Relaxed structures from a DFT study of SiH3 adsorbed on amorphous Al2O3 with 7.2 OH per nm²

They can include metastable forms and reference structures, such as a clean host or a free molecule. Learned potentials proposed many of the starting structures, and made any amorphous part.

A slab (Al36H17O61Si, net moment 1 μB), relaxed in r2SCAN+rVV10 with the first 52 atoms held:
115
Lattice="10.3634 0 0 -0.0736 10.699 0 0 0 29" pbc="T T F"
H 0.559 4.656 5
H 9.607 0.713 5.199
H 5.632 10.403 5.731
O 0.467 5.129 5.829
O 9.748 10.666 5.761
H 9.216 6.821 6.071
O 5.081 10.394 6.52
H 5.85 3.325 6.611
H 1.074 0.032 6.696
O 8.667 6.339 6.703
O 9.895 2.857 6.856
O 7.309 9.059 6.923
O 7.394 1.112 7.008
O 5.21 2.731 7.013
O 2.407 3.369 7.13
Al 9.449 4.684 7.081
Al 1.776 5.05 7.104
O 2.843 6.349 7.106
Al 8.641 10.293 7.097
O 1.708 0.529 7.281
Al 1.059 2.227 7.485
Al 5.694 1.061 7.626
O 7.882 4.029 7.639
O 9.609 8.793 7.656
Al 8.473 2.212 7.85
Al 5.698 9.097 7.78
Al 8.071 7.673 7.858
O 3.776 9.044 8.201
Al 3.864 3.176 8.336
O 0.419 4.942 8.326
O 9.387 0.712 8.424
Al 3.141 7.388 8.432
O 4.031 1.361 8.509
O 6.329 7.542 8.528
Al 2.936 10.63 8.5
O 5.972 10.427 8.972
Al 6.879 4.149 9.114
O 0.801 2.328 9.245
O 5.134 4.168 9.174
Al 10.305 8.272 9.16
O 1.593 7.613 9.329
O 9.011 7.104 9.36
O 7.605 2.534 9.503
O 2.728 4.054 9.619
Al 0.226 0.58 9.739
O 4.096 6.629 9.674
Al 0.954 4.024 9.782
O 1.936 10.629 9.955
O 7.274 5.504 10.122
Al 5.875 6.843 10.183
O 9.971 9.604 10.252
Al 4.009 4.947 10.604
Al 5.872 10.117 10.637
Al 8.891 5.935 10.7
O 10.07 4.564 10.959
Al 8.008 1.803 11.086
Al 2.001 7.281 11.08
O 9.727 1.294 11.217
O 6.366 8.451 11.195
O 4.379 10.56 11.502
O 6.867 0.55 11.587
O 2.487 5.656 11.581
O 5.24 5.968 11.622
O 0.292 7.441 11.69
Al 2.552 10.392 11.676
O 4.5 3.592 11.806
Al 10.097 9.141 11.899
O 2.763 8.533 12.07
O 7.643 3.068 12.243
O 2.294 1.445 12.31
O 8.634 5.935 12.52
O 0.902 10.227 12.523
Al 0.406 1.212 12.708
Al 3.517 2.541 12.799
Al 6.019 3.349 12.799
Al 9.717 4.381 12.815
Al 7.075 8.515 12.866
Al 5.374 0.237 13.033
O 8.827 8.634 12.978
O 0.159 2.876 13.343
Al 2.275 5.413 13.313
Al 5.153 6.159 13.325
O 5.075 1.917 13.515
Al 9.977 7.062 13.471
O 0.57 5.52 13.568
O 2.593 3.716 13.815
O 6.51 7.157 13.81
O 6.629 9.991 13.797
H 1.656 3.347 13.872
O 6.056 4.727 13.928
O 3.517 6.565 13.901
Al 2.87 8.359 13.939
O 3.91 10 13.915
O 9.487 0.793 14.013
Al 7.659 5.659 14.116
O 1.016 8.049 14.195
O 8.663 4.187 14.391
Al 9.135 2.5 14.595
Al 8.049 10.604 14.694
H 3.949 10.049 14.888
O 8.88 6.77 14.953
H 0.925 8.237 15.14
O 7.658 1.587 15.306
H 8.583 7.613 15.361
H 1.901 1.1 15.579
H 6.86 1.937 15.71
O 3.02 8.615 15.71
O 8.378 9.371 15.867
O 10.222 2.614 16.141
H 3.189 7.859 16.272
H 0.055 3.546 16.382
Si 1.026 1.478 16.711
H 8.867 9.578 16.665
H 0.214 0.341 17.192
H 1.738 2.226 17.769

A slab (Al36H17O61Si, net moment 1 μB), relaxed in r2SCAN+rVV10 with the first 52 atoms held:
115
Lattice="10.3634 0 0 -0.0736 10.699 0 0 0 29" pbc="T T F"
H 0.559 4.656 5
H 9.607 0.713 5.199
H 5.632 10.403 5.731
O 0.467 5.129 5.829
O 9.748 10.666 5.761
H 9.216 6.821 6.071
O 5.081 10.394 6.52
H 5.85 3.325 6.611
H 1.074 0.032 6.696
O 8.667 6.339 6.703
O 9.895 2.857 6.856
O 7.309 9.059 6.923
O 7.394 1.112 7.008
O 5.21 2.731 7.013
O 2.407 3.369 7.13
Al 9.449 4.684 7.081
Al 1.776 5.05 7.104
O 2.843 6.349 7.106
Al 8.641 10.293 7.097
O 1.708 0.529 7.281
Al 1.059 2.227 7.485
Al 5.694 1.061 7.626
O 7.882 4.029 7.639
O 9.609 8.793 7.656
Al 8.473 2.212 7.85
Al 5.698 9.097 7.78
Al 8.071 7.673 7.858
O 3.776 9.044 8.201
Al 3.864 3.176 8.336
O 0.419 4.942 8.326
O 9.387 0.712 8.424
Al 3.141 7.388 8.432
O 4.031 1.361 8.509
O 6.329 7.542 8.528
Al 2.936 10.63 8.5
O 5.972 10.427 8.972
Al 6.879 4.149 9.114
O 0.801 2.328 9.245
O 5.134 4.168 9.174
Al 10.305 8.272 9.16
O 1.593 7.613 9.329
O 9.011 7.104 9.36
O 7.605 2.534 9.503
O 2.728 4.054 9.619
Al 0.226 0.58 9.739
O 4.096 6.629 9.674
Al 0.954 4.024 9.782
O 1.936 10.629 9.955
O 7.274 5.504 10.122
Al 5.875 6.843 10.183
O 9.971 9.604 10.252
Al 4.009 4.947 10.604
Al 5.888 10.144 10.642
Al 8.88 5.952 10.715
O 10.041 4.551 10.936
Al 8.04 1.826 11.093
Al 1.993 7.263 11.07
O 9.746 1.299 11.231
O 6.363 8.452 11.175
O 4.382 10.556 11.508
O 6.87 0.604 11.586
O 2.46 5.633 11.576
O 5.234 5.971 11.621
O 0.246 7.404 11.681
Al 2.554 10.375 11.675
O 4.52 3.584 11.81
Al 10.079 9.128 11.899
O 2.76 8.506 12.061
O 2.28 1.447 12.336
O 7.774 3.1 12.334
O 0.911 10.197 12.505
O 8.595 5.847 12.587
Al 0.423 1.183 12.726
Al 9.654 4.301 12.727
Al 3.531 2.531 12.801
Al 6.058 3.335 12.794
Al 7.037 8.47 12.839
O 8.791 8.664 12.989
Al 5.336 0.218 13.056
Al 2.24 5.377 13.304
Al 5.126 6.123 13.322
O 0.045 2.839 13.402
Al 9.984 6.992 13.442
O 5.095 1.912 13.519
O 0.523 5.423 13.544
O 2.62 3.701 13.847
O 6.464 7.152 13.838
O 6.58 9.933 13.754
O 6.054 4.707 13.909
O 3.488 6.52 13.891
Al 2.868 8.327 13.931
O 3.838 10.025 13.91
O 9.561 0.668 14.041
H 1.727 3.323 14.043
O 1.017 7.987 14.166
Al 7.574 5.724 14.28
Al 9.139 2.332 14.629
Al 8.085 10.446 14.581
O 8.554 4.14 14.705
O 8.943 6.808 14.914
H 3.833 10.114 14.881
O 7.598 1.426 15.148
H 0.88 8.232 15.092
H 8.703 7.654 15.363
H 6.754 1.743 15.482
O 3.054 8.572 15.688
O 8.44 9.304 15.85
H 7.364 5.449 16.154
O 9.73 2.851 16.272
H 3.102 7.812 16.267
Si 8.482 4.326 16.412
H 7.878 9.283 16.627
H 9.799 2.254 17.021
H 7.533 3.48 17.179
H 9.415 5.16 17.186

A slab (Al36H17O61Si, net moment 1 μB), relaxed in r2SCAN+rVV10 with the first 52 atoms held:
115
Lattice="10.3634 0 0 -0.0736 10.699 0 0 0 29" pbc="T T F"
H 0.559 4.656 5
H 9.607 0.713 5.199
H 5.632 10.403 5.731
O 0.467 5.129 5.829
O 9.748 10.666 5.761
H 9.216 6.821 6.071
O 5.081 10.394 6.52
H 5.85 3.325 6.611
H 1.074 0.032 6.696
O 8.667 6.339 6.703
O 9.895 2.857 6.856
O 7.309 9.059 6.923
O 7.394 1.112 7.008
O 5.21 2.731 7.013
O 2.407 3.369 7.13
Al 9.449 4.684 7.081
Al 1.776 5.05 7.104
O 2.843 6.349 7.106
Al 8.641 10.293 7.097
O 1.708 0.529 7.281
Al 1.059 2.227 7.485
Al 5.694 1.061 7.626
O 7.882 4.029 7.639
O 9.609 8.793 7.656
Al 8.473 2.212 7.85
Al 5.698 9.097 7.78
Al 8.071 7.673 7.858
O 3.776 9.044 8.201
Al 3.864 3.176 8.336
O 0.419 4.942 8.326
O 9.387 0.712 8.424
Al 3.141 7.388 8.432
O 4.031 1.361 8.509
O 6.329 7.542 8.528
Al 2.936 10.63 8.5
O 5.972 10.427 8.972
Al 6.879 4.149 9.114
O 0.801 2.328 9.245
O 5.134 4.168 9.174
Al 10.305 8.272 9.16
O 1.593 7.613 9.329
O 9.011 7.104 9.36
O 7.605 2.534 9.503
O 2.728 4.054 9.619
Al 0.226 0.58 9.739
O 4.096 6.629 9.674
Al 0.954 4.024 9.782
O 1.936 10.629 9.955
O 7.274 5.504 10.122
Al 5.875 6.843 10.183
O 9.971 9.604 10.252
Al 4.009 4.947 10.604
Al 5.895 10.119 10.642
Al 8.888 5.932 10.702
O 10.066 4.558 10.963
Al 8.014 1.82 11.092
Al 1.988 7.264 11.073
O 9.745 1.33 11.212
O 6.386 8.446 11.192
O 4.396 10.525 11.511
O 6.893 0.548 11.585
O 2.482 5.653 11.576
O 5.234 5.976 11.622
O 0.282 7.441 11.686
Al 2.556 10.415 11.688
O 4.509 3.575 11.778
Al 10.093 9.138 11.896
O 2.747 8.534 12.04
O 7.622 3.127 12.177
O 2.303 1.444 12.311
O 8.626 5.941 12.517
O 0.883 10.231 12.541
Al 0.396 1.217 12.715
Al 3.49 2.594 12.842
Al 6.009 3.336 12.786
Al 9.694 4.382 12.821
Al 7.071 8.507 12.874
Al 5.35 0.238 13.044
O 8.827 8.637 12.984
O 0.315 2.929 13.347
Al 2.277 5.352 13.315
Al 5.143 6.144 13.324
O 5.065 1.908 13.501
Al 9.974 7.063 13.479
O 0.567 5.543 13.554
H 1.251 3.252 13.675
O 2.641 3.749 13.823
O 6.499 7.148 13.812
O 6.6 9.981 13.797
O 9.383 0.939 13.912
O 6.05 4.719 13.922
O 3.494 6.596 13.88
Al 2.852 8.35 13.867
O 3.768 10.004 13.928
Al 7.652 5.633 14.101
O 1.025 8.093 14.237
O 8.663 4.143 14.339
Al 8.04 10.656 14.652
H 3.611 10.444 14.802
Al 9.154 2.515 14.878
O 8.867 6.747 14.948
H 0.71 8.674 14.946
O 7.601 1.555 15.369
H 8.59 7.588 15.368
O 3.187 8.294 15.801
O 8.558 9.421 15.763
H 6.947 1.758 16.039
O 10.088 2.466 16.31
H 3.212 9.171 16.284
H 0.404 3.109 16.504
H 2.316 5.964 16.489
H 4.727 6.32 16.532
H 8.912 9.69 16.613
Si 3.401 6.919 16.785
H 3.312 7.432 18.168

A slab (Al36H17O61Si, net moment 1 μB), relaxed in r2SCAN+rVV10 with the first 52 atoms held:
115
Lattice="10.3634 0 0 -0.0736 10.699 0 0 0 29" pbc="T T F"
H 0.559 4.656 5
H 9.607 0.713 5.199
H 5.632 10.403 5.731
O 0.467 5.129 5.829
O 9.748 10.666 5.761
H 9.216 6.821 6.071
O 5.081 10.394 6.52
H 5.85 3.325 6.611
H 1.074 0.032 6.696
O 8.667 6.339 6.703
O 9.895 2.857 6.856
O 7.309 9.059 6.923
O 7.394 1.112 7.008
O 5.21 2.731 7.013
O 2.407 3.369 7.13
Al 9.449 4.684 7.081
Al 1.776 5.05 7.104
O 2.843 6.349 7.106
Al 8.641 10.293 7.097
O 1.708 0.529 7.281
Al 1.059 2.227 7.485
Al 5.694 1.061 7.626
O 7.882 4.029 7.639
O 9.609 8.793 7.656
Al 8.473 2.212 7.85
Al 5.698 9.097 7.78
Al 8.071 7.673 7.858
O 3.776 9.044 8.201
Al 3.864 3.176 8.336
O 0.419 4.942 8.326
O 9.387 0.712 8.424
Al 3.141 7.388 8.432
O 4.031 1.361 8.509
O 6.329 7.542 8.528
Al 2.936 10.63 8.5
O 5.972 10.427 8.972
Al 6.879 4.149 9.114
O 0.801 2.328 9.245
O 5.134 4.168 9.174
Al 10.305 8.272 9.16
O 1.593 7.613 9.329
O 9.011 7.104 9.36
O 7.605 2.534 9.503
O 2.728 4.054 9.619
Al 0.226 0.58 9.739
O 4.096 6.629 9.674
Al 0.954 4.024 9.782
O 1.936 10.629 9.955
O 7.274 5.504 10.122
Al 5.875 6.843 10.183
O 9.971 9.604 10.252
Al 4.009 4.947 10.604
Al 5.887 10.124 10.644
Al 8.891 5.933 10.699
O 10.053 4.545 10.951
Al 8.016 1.817 11.088
Al 1.988 7.267 11.083
O 9.745 1.329 11.212
O 6.37 8.449 11.193
O 4.388 10.533 11.506
O 6.893 0.552 11.576
O 2.477 5.649 11.571
O 5.237 5.97 11.619
O 0.268 7.425 11.664
Al 2.55 10.395 11.689
O 4.513 3.569 11.772
Al 10.09 9.126 11.897
O 2.734 8.532 12.063
O 7.635 3.124 12.181
O 2.307 1.426 12.325
O 8.61 5.926 12.509
O 0.877 10.223 12.533
Al 0.396 1.203 12.714
Al 3.491 2.588 12.833
Al 6.013 3.33 12.784
Al 9.668 4.356 12.806
Al 7.061 8.506 12.873
O 8.812 8.615 12.959
Al 5.335 0.229 13.053
O 0.299 2.912 13.344
Al 2.266 5.354 13.316
Al 5.132 6.136 13.322
O 5.068 1.91 13.499
O 0.544 5.508 13.524
Al 9.96 7.039 13.453
H 1.244 3.249 13.66
O 2.618 3.736 13.8
O 6.49 7.144 13.808
O 6.614 9.99 13.789
O 9.396 0.918 13.927
O 6.049 4.713 13.917
O 3.498 6.563 13.878
Al 2.844 8.326 13.931
O 3.874 9.984 13.914
Al 7.644 5.626 14.093
O 0.987 8.041 14.175
O 8.656 4.137 14.345
Al 8.038 10.653 14.659
Al 9.171 2.511 14.865
O 8.859 6.739 14.941
H 3.869 10.044 14.887
H 0.889 8.233 15.118
H 8.572 7.588 15.341
O 7.606 1.564 15.362
O 2.986 8.57 15.704
O 8.459 9.412 15.796
H 7.019 1.77 16.089
H 1.251 5.607 16.211
H 3.315 7.857 16.25
O 10.121 2.47 16.292
H 0.302 3.214 16.544
H 9.03 9.638 16.532
H 0.215 7.628 17.147
Si 0.897 6.345 17.449
H 2.095 6.572 18.297
